Relaxed surfaces of La2W3O12 (C2/c)

Miller indices refer to the conventional cell with roughly a = 7.9 Å, b = 11.9 Å, c = 11.7 Å, beta = 109.2°. A slab's termination, or an adsorbate's site, needn't be the most stable one. Unless it was free, the lattice is the bulk crystal's, which may come from another functional.

A (010) slab (8 La, 48 O and 12 W atoms), relaxed in r2SCAN with the first 26 atoms held:
68
Lattice="7.9048 0 0 3.8988 11.0495 0 0 0 26.5707" pbc="T T F"
O 2.667 0.422 10.918
O 3.235 5.103 10.918
W 0.938 0.512 11.552
W 4.964 5.013 11.552
La 4.868 1.06 11.788
La 8.938 4.465 11.788
W 8.853 8.287 11.888
O 0.984 2.1 12.362
O 4.918 3.425 12.362
O 5.239 6.174 12.827
O 8.421 6.791 12.807
O 9.284 9.783 12.807
O 4.561 10.401 12.827
O 3.29 0.649 13.744
O 2.612 4.876 13.744
O 6.472 1.267 13.764
O 7.335 4.258 13.764
O 2.933 7.624 14.209
O 6.867 8.95 14.209
W 6.903 2.762 14.682
La 6.817 6.585 14.783
La 10.888 9.989 14.783
W 2.887 6.037 15.019
W 6.913 10.538 15.019
O 4.616 5.947 15.653
O 5.185 10.627 15.653
O 7.08 0.526 7.81
O 6.727 4.999 7.81
O 2.827 1.233 7.924
O 3.075 4.292 7.924
O 6.919 7.706 8.298
O 10.786 8.869 8.298
W 2.951 2.762 8.85
La 2.935 6.532 8.944
La 6.866 10.042 8.944
W 6.893 6.091 9.1
W 10.813 10.483 9.1
O 8.657 5.962 9.684
O 9.048 10.612 9.684
O 5.123 6.314 9.834
O 4.678 10.26 9.834
O 4.392 2.606 9.878
O 1.51 2.919 9.878
O 7.115 0.728 10.795
O 6.691 4.796 10.795
O 10.256 7.957 10.879
O 7.449 8.617 10.879
O 8.306 2.432 15.692
O 5.5 3.093 15.692
O 9.065 6.253 15.776
O 8.641 10.321 15.776
O 3.173 0.79 16.737
O 2.729 4.735 16.737
O 6.341 8.131 16.692
O 3.46 8.443 16.692
O 6.708 0.438 16.886
O 7.099 5.087 16.886
W 4.943 0.567 17.471
W 8.863 4.958 17.471
La 0.986 1.007 17.627
La 4.916 4.517 17.627
W 4.9 8.287 17.721
O 4.97 2.181 18.273
O 8.837 3.344 18.273
O 4.776 6.758 18.646
O 5.024 9.817 18.646
O 9.029 6.051 18.761
O 8.676 10.524 18.761

A (110) slab (8 La, 48 O and 12 W atoms), relaxed in r2SCAN:
68
Lattice="7.1212 0 0 -2.2234 11.541 0 0 0 30.211" pbc="T T F"
O 1.893 8.334 7.809
O 0.504 3.237 8.849
O 1.455 11.003 8.915
W 1.948 9.292 9.227
O 3.871 3.844 9.915
O 3.581 9.296 9.951
La 3.489 1.431 10.149
O 5.842 1.68 10.37
W -0.033 2.961 10.453
O 1.045 8.512 10.622
O 1.822 5.621 10.708
W 3.44 5.064 11.129
O -0.728 4.459 11.174
O 1.492 2.444 11.334
O 4.47 6.563 11.282
O -0.174 11.249 11.263
La -0.158 6.681 11.728
La 3.337 8.685 12.254
O 3.946 1.337 12.517
O -1.301 8.878 12.483
O 3.356 4.287 12.72
O 3.821 11.066 12.672
W -0.263 10.341 12.754
O 1.813 6.888 13.203
O 1.358 9.82 13.198
O 6.625 2.186 13.362
W 5.415 0.931 13.551
La 2.019 2.467 13.766
O -0.878 6.359 14.088
O -0.761 11.492 14.06
O 3.758 7.772 14.539
O 1.532 4.622 14.806
W 2.269 6.24 14.865
O 4.088 1.764 14.955
O 5.767 0.135 15.256
W 5.363 7.199 15.346
O -1.022 8.818 15.405
O 3.874 5.667 15.672
O 1.388 7.08 16.123
O 1.271 1.947 16.151
La -1.508 10.972 16.445
W 4.44 0.967 16.66
O 1.007 11.253 16.849
O 6.273 3.62 17.013
O 5.819 6.552 17.008
O 3.811 2.374 17.539
W 0.773 3.098 17.457
O 4.275 9.153 17.491
O 5.909 0.562 17.694
O 1.811 4.561 17.728
La 4.294 4.754 17.957
La 0.669 6.758 18.483
O 0.684 2.191 18.948
O 3.162 6.876 18.929
O -0.981 10.995 18.877
O 1.239 8.981 19.037
W 4.192 8.376 19.082
O -1.311 7.819 19.503
O -0.534 4.928 19.589
O 4.013 0.218 19.841
W 0.543 10.479 19.758
La 6.366 0.468 20.062
O 4.051 4.143 20.26
O 3.761 9.596 20.295
W 5.684 4.148 20.984
O 6.177 2.437 21.296
O 0.007 10.203 21.362
O 5.739 5.106 22.402

A (11-1) slab (8 La, 48 O and 12 W atoms), relaxed in r2SCAN:
68
Lattice="7.1212 0 0 2.1639 11.5156 0 0 0 28.0906" pbc="T T F"
O 3.884 4.757 7.419
O 6.786 5.118 7.985
O 3.158 0.449 8.118
O 5.545 2.448 8.074
O 1.69 3.018 8.297
W 5.296 4.192 8.329
La 1.915 5.368 8.83
W 2.062 1.463 9.058
O 3.561 6.969 9.266
O 0.556 0.622 9.499
La 5.276 0.536 9.56
O 7.812 9.699 9.752
O 4.823 4.338 10.039
O 7.666 6.913 10.134
O 3.163 1.855 10.419
O 5.31 8.435 10.472
W 7.062 8.441 10.755
W 3.776 7.052 11.056
O 2.71 5.559 11.279
O 5.694 1.875 11.541
O 6.194 11.037 11.478
O 2.83 8.382 11.735
O 1.203 2.989 11.949
La 3.75 3.506 12.125
O 5.087 6.476 12.195
O 7.333 8.601 12.557
O 0.558 0.311 12.651
W 7.104 1.992 12.708
W 5.929 11.193 13.211
O 5.744 3.392 13.498
O 3.146 1.318 13.636
O 4.867 9.833 13.723
La 2.315 9.639 13.793
O 7.485 11.087 14.028
O 7.841 5.984 14.062
La 5.89 7.432 14.298
O 3.338 7.239 14.367
O 2.894 4.237 14.454
O 7.418 2.163 14.593
W 2.275 5.878 14.879
W 6.058 3.564 15.382
O 5.482 5.244 15.44
O 7.993 8.47 15.534
O 3.118 10.595 15.896
La 2.291 2.05 15.966
O 4.838 2.567 16.141
O 5.375 8.69 16.356
O 7.468 3.681 16.55
O 2.011 6.034 16.613
O 5.495 11.512 16.811
W 4.429 10.019 17.034
W 8.264 8.631 17.335
O 2.894 8.636 17.618
O 2.878 3.701 17.672
O 7.659 10.159 17.957
O 1.218 1.217 18.051
O 7.514 7.372 18.338
La 7.886 5.02 18.53
O 5.484 4.934 18.591
O 4.644 10.102 18.824
W 3.978 4.093 19.033
La 4.126 0.188 19.26
W 0.745 1.363 19.761
O 4.35 2.538 19.794
O 7.617 3.107 20.016
O 2.883 5.107 19.972
O 6.376 0.438 20.106
O 2.156 0.799 20.672
